Relaxed structures: Fm-3m Rh(100) on Fm-3m ScS(100)

2 cells of Rh(100) on 1 of ScS(100), with [010] along [011]; the film is strained by −3.0% and −3.0% in the plane and +2.6% along its normal. The learned potential PET-MAD placed the film on the substrate, for up to three pairs of terminations. DFT then relaxed up to 6 Å on each side of the interface, with the rest of the substrate held and the rest of the film rigid, and the same atoms of each slab alone.

The interface (Rh14S5Sc5), relaxed in r2SCAN+rVV10:
24
Lattice="3.6805 0 0 0 3.6805 0 0 0 38.4" pbc="T T F"
S 1.84 1.835 7.011
Sc 0 3.675 7.316
Sc 1.841 1.836 9.696
S 3.679 3.676 9.778
Sc 0 0 12.322
S 1.84 1.84 12.322
Sc 1.877 1.835 14.894
S 0.029 3.675 14.936
S 1.812 1.83 17.463
Sc 3.609 3.67 17.627
Rh 2.753 1.823 19.606
Rh 0.925 3.663 19.96
Rh 0.917 1.822 21.771
Rh 2.779 3.662 21.804
Rh 2.773 1.822 23.741
Rh 0.934 3.662 23.724
Rh 0.932 1.822 25.674
Rh 2.772 3.662 25.674
Rh 2.773 1.822 27.615
Rh 0.932 3.663 27.615
Rh 0.933 1.821 29.55
Rh 2.773 3.661 29.55
Rh 2.775 1.822 31.438
Rh 0.935 3.662 31.438

The strained slab of Fm-3m Rh(100) alone (Rh14), relaxed in r2SCAN+rVV10:
14
Lattice="3.6805 0 0 0 3.6805 0 0 0 25.6" pbc="T T F"
Rh 2.813 1.812 7.005
Rh 0.973 3.653 7.005
Rh 0.972 1.812 8.903
Rh 2.812 3.652 8.903
Rh 2.812 1.812 10.853
Rh 0.972 3.653 10.853
Rh 0.972 1.812 12.801
Rh 2.812 3.653 12.801
Rh 2.813 1.812 14.742
Rh 0.972 3.653 14.742
Rh 0.973 1.811 16.677
Rh 2.813 3.651 16.677
Rh 2.815 1.812 18.565
Rh 0.975 3.652 18.565
